Relaxed structures: R-3m Ba3V2O8(01-12) on R-3m NaLuS2(10-14)

2 cells of Ba3V2O8(01-12) on 3 of NaLuS2(10-14), with [01-1-1] along [20-2-1]; the film is strained by +1.1% and +0.8% in the plane and −0.6% along its normal. The learned potential PET-MAD placed the film on the substrate, for up to three pairs of terminations. DFT then relaxed up to 6 Å on each side of the interface, with the rest of the substrate held and the rest of the film rigid, and the same atoms of each slab alone.

The interface (24 Ba, 21 Lu, 21 Na, 64 O, 42 S and 16 V atoms), relaxed in r2SCAN+rVV10:
188
Lattice="0 7.9165 0 -11.5945 0 0 0 0 50.4" pbc="T T F"
S -9.658 6.633 6.884
S -5.793 6.633 6.884
S -1.929 6.633 6.884
Na -11.59 4.527 7.001
Na -7.726 4.527 7.001
Na -3.861 4.527 7.001
S -9.66 2.329 7.112
S -5.795 2.329 7.112
S -1.93 2.329 7.112
Lu -11.592 0.44 7.212
Lu -7.728 0.44 7.212
Lu -3.863 0.44 7.212
S -11.593 0.579 9.781
S -7.728 0.579 9.781
S -3.864 0.579 9.781
Lu -9.661 2.466 9.784
Lu -5.797 2.466 9.784
Lu -1.932 2.466 9.784
Na -9.662 6.378 9.765
Na -5.797 6.378 9.765
Na -1.933 6.378 9.765
S -7.729 4.301 9.881
S -3.864 4.301 9.881
S 0 4.301 9.881
S -9.662 2.478 12.479
S -5.797 2.478 12.479
S -1.932 2.478 12.479
Na -7.73 0.369 12.568
Na -3.865 0.369 12.568
Na 0 0.369 12.568
Lu -7.73 4.328 12.568
Lu -3.865 4.328 12.568
Lu 0 4.328 12.568
S -9.662 6.177 12.656
S -5.797 6.177 12.656
S -1.932 6.177 12.656
S -7.73 4.365 15.244
S -3.865 4.365 15.244
S 0 4.365 15.244
Na -9.662 2.256 15.332
Na -5.797 2.256 15.332
Na -1.932 2.256 15.332
Lu -9.662 6.214 15.332
Lu -5.797 6.214 15.332
Lu -1.932 6.214 15.332
S -7.73 0.148 15.421
S -3.865 0.148 15.421
S 0 0.148 15.421
S -9.662 6.252 18.008
S -5.797 6.252 18.008
S -1.932 6.252 18.008
Lu -7.73 0.185 18.097
Lu -3.865 0.185 18.097
Lu 0 0.185 18.097
Na -7.73 4.143 18.097
Na -3.865 4.143 18.097
Na 0 4.143 18.097
S -9.662 2.034 18.185
S -5.797 2.034 18.185
S -1.932 2.034 18.185
S -0.003 0.226 20.664
S -7.735 0.201 20.791
S -3.864 0.201 20.793
Lu -9.628 2.07 20.849
S -0.005 3.945 20.827
Lu -1.972 2.068 20.853
Na -9.587 5.981 20.867
Na -2.011 5.984 20.869
Lu -5.799 2.067 20.959
S -7.726 3.881 21.103
S -3.871 3.882 21.111
Na -5.8 5.978 21.063
Na -11.579 7.645 23.115
Lu -0.003 4.002 23.358
S -9.841 2.054 23.508
S -1.764 2.053 23.519
S -5.802 1.976 23.646
Na -8.005 7.849 23.622
Na -3.611 7.848 23.629
Lu -7.815 3.848 23.941
Lu -3.794 3.852 23.949
S -9.746 5.713 23.925
S -1.851 5.718 23.944
S -5.804 5.606 24.107
O -8.423 0.597 25.86
O -3.206 0.6 25.873
O -8.004 3.373 26.008
O -3.628 3.38 26.02
Ba -0.081 0.155 26.119
Ba -5.828 7.858 26.23
V -8.548 1.93 26.851
V -3.121 1.933 26.871
O -10.122 1.992 27.573
O -1.567 1.985 27.633
Ba -5.845 4.082 27.734
O -1.467 6.549 27.775
O -10.223 6.56 27.761
O -7.289 6.377 27.865
O -4.399 6.37 27.87
Ba -0.04 4.251 28.027
O -7.377 1.733 28.087
O -4.324 1.727 28.075
V -8.792 6.269 28.667
V -2.9 6.264 28.68
O -8.942 4.716 29.364
O -2.757 4.716 29.388
Ba -0.046 0.114 29.736
Ba -5.849 0.062 29.752
O -8.791 7.464 29.906
O -2.904 7.466 29.91
O -5.84 2.904 30.253
O -0.039 2.86 30.275
Ba -8.714 2.324 30.438
Ba -2.975 2.32 30.442
O -5.848 5.644 30.832
O -0.048 5.62 30.763
V -5.846 4.087 31.494
V -0.049 4.087 31.494
O -10.268 0.644 32.18
O -7.222 0.642 32.179
O -4.471 0.644 32.18
O -1.425 0.642 32.179
Ba -8.746 6.232 32.339
Ba -2.948 6.232 32.339
O -10.274 3.909 32.508
O -7.225 3.903 32.493
O -4.477 3.909 32.508
O -1.427 3.903 32.493
V -5.847 0.463 33.184
V -0.05 0.463 33.184
O -5.846 6.84 33.923
O -0.049 6.84 33.923
Ba -8.746 2.24 34.187
Ba -2.948 2.24 34.187
O -5.848 1.693 34.383
O -0.051 1.693 34.383
O -8.739 4.989 34.779
O -2.942 4.989 34.779
Ba -5.847 4.442 34.974
Ba -0.05 4.442 34.974
O -8.745 7.76 35.24
O -2.948 7.76 35.24
V -8.745 6.22 35.978
V -2.948 6.22 35.978
O -10.121 2.775 36.662
O -7.37 2.778 36.663
O -4.324 2.775 36.662
O -1.573 2.778 36.663
Ba -5.847 0.449 36.822
Ba -0.05 0.449 36.822
O -10.123 6.036 36.977
O -7.376 6.042 36.991
O -4.326 6.036 36.977
O -1.579 6.042 36.991
V -8.745 2.596 37.667
V -2.948 2.596 37.667
O -8.743 1.071 38.41
O -2.946 1.071 38.41
Ba -5.846 4.38 38.726
Ba -0.049 4.38 38.726
O -8.749 3.816 38.875
O -2.952 3.816 38.875
O -5.846 7.146 39.297
O -0.049 7.146 39.297
Ba -8.744 6.577 39.419
Ba -2.947 6.577 39.419
O -5.842 1.948 39.759
O -0.045 1.948 39.759
V -5.846 0.425 40.533
V -0.049 0.425 40.533
Ba -8.745 2.545 41.185
Ba -2.948 2.545 41.185
O -7.297 4.929 41.247
O -1.5 4.929 41.247
O -10.19 4.927 41.259
O -4.393 4.927 41.259
O -10.178 0.22 41.41
O -7.314 0.221 41.404
O -4.381 0.22 41.41
O -1.517 0.221 41.404
V -5.85 4.672 42.214
V -0.052 4.672 42.214
O -5.854 3.085 42.704
O -0.056 3.085 42.704
Ba -8.747 6.471 42.91
Ba -2.95 6.471 42.91
O -5.854 5.773 43.498
O -0.056 5.773 43.498

The strained slab of R-3m Ba3V2O8(01-12) alone (24 Ba, 64 O and 16 V atoms), relaxed in r2SCAN+rVV10:
104
Lattice="0 7.9165 0 -11.5945 0 0 0 0 32" pbc="T T F"
O -8.383 0.937 7.077
O -2.579 0.937 7.074
Ba -5.85 0.189 7.651
Ba -0.05 0.188 7.651
O -2.389 3.605 7.849
O -8.193 3.605 7.853
V -8.579 2.05 8.333
V -2.78 2.051 8.33
O -4.384 1.92 9.049
O -10.181 1.916 9.058
O -10.24 6.439 9.178
O -4.442 6.44 9.177
O -7.31 6.523 9.209
O -1.513 6.523 9.209
Ba -6.011 4.144 9.411
Ba -0.213 4.144 9.411
O -7.343 1.679 9.512
O -1.548 1.68 9.513
V -8.774 6.272 10.07
V -2.977 6.272 10.069
O -8.692 4.743 10.83
O -2.895 4.743 10.828
Ba -5.862 0.074 11.18
Ba -0.065 0.074 11.18
O -8.825 7.463 11.31
O -3.029 7.463 11.31
O -5.82 2.841 11.726
O -0.023 2.841 11.727
Ba -8.766 2.298 11.859
Ba -2.968 2.298 11.859
O -5.861 5.593 12.195
O -0.064 5.593 12.195
V -5.854 4.065 12.931
V -0.057 4.065 12.931
O -10.276 0.623 13.616
O -7.23 0.62 13.615
O -4.479 0.623 13.616
O -1.433 0.62 13.615
Ba -8.753 6.211 13.775
Ba -2.956 6.211 13.775
O -10.282 3.888 13.944
O -7.232 3.881 13.93
O -4.485 3.888 13.944
O -1.435 3.881 13.93
V -5.854 0.441 14.62
V -0.057 0.441 14.62
O -5.854 6.818 15.359
O -0.057 6.818 15.359
Ba -8.753 2.218 15.623
Ba -2.956 2.218 15.623
O -5.856 1.672 15.82
O -0.059 1.672 15.82
O -8.746 4.967 16.215
O -2.949 4.967 16.215
Ba -5.854 4.421 16.411
Ba -0.057 4.421 16.411
O -8.753 7.739 16.677
O -2.955 7.739 16.677
V -8.753 6.198 17.414
V -2.955 6.198 17.414
O -10.128 2.753 18.099
O -7.377 2.756 18.1
O -4.331 2.753 18.099
O -1.58 2.756 18.1
Ba -5.855 0.428 18.259
Ba -0.057 0.428 18.259
O -10.131 6.014 18.413
O -7.383 6.021 18.428
O -4.333 6.014 18.413
O -1.586 6.021 18.428
V -8.753 2.574 19.104
V -2.956 2.574 19.104
O -8.751 1.05 19.846
O -2.953 1.05 19.846
Ba -5.854 4.358 20.163
Ba -0.057 4.358 20.163
O -8.756 3.794 20.311
O -2.959 3.794 20.311
O -5.854 7.124 20.733
O -0.057 7.124 20.733
Ba -8.752 6.556 20.855
Ba -2.954 6.556 20.855
O -5.85 1.926 21.196
O -0.053 1.926 21.196
V -5.854 0.403 21.969
V -0.057 0.403 21.969
Ba -8.753 2.524 22.621
Ba -2.956 2.524 22.621
O -10.197 4.906 22.695
O -7.305 4.907 22.683
O -4.4 4.906 22.695
O -1.508 4.907 22.683
O -10.185 0.199 22.846
O -7.322 0.199 22.841
O -4.388 0.199 22.846
O -1.525 0.199 22.841
V -5.857 4.65 23.65
V -0.06 4.65 23.65
O -5.861 3.063 24.14
O -0.064 3.063 24.14
Ba -8.755 6.45 24.346
Ba -2.958 6.45 24.346
O -5.861 5.752 24.934
O -0.064 5.752 24.934
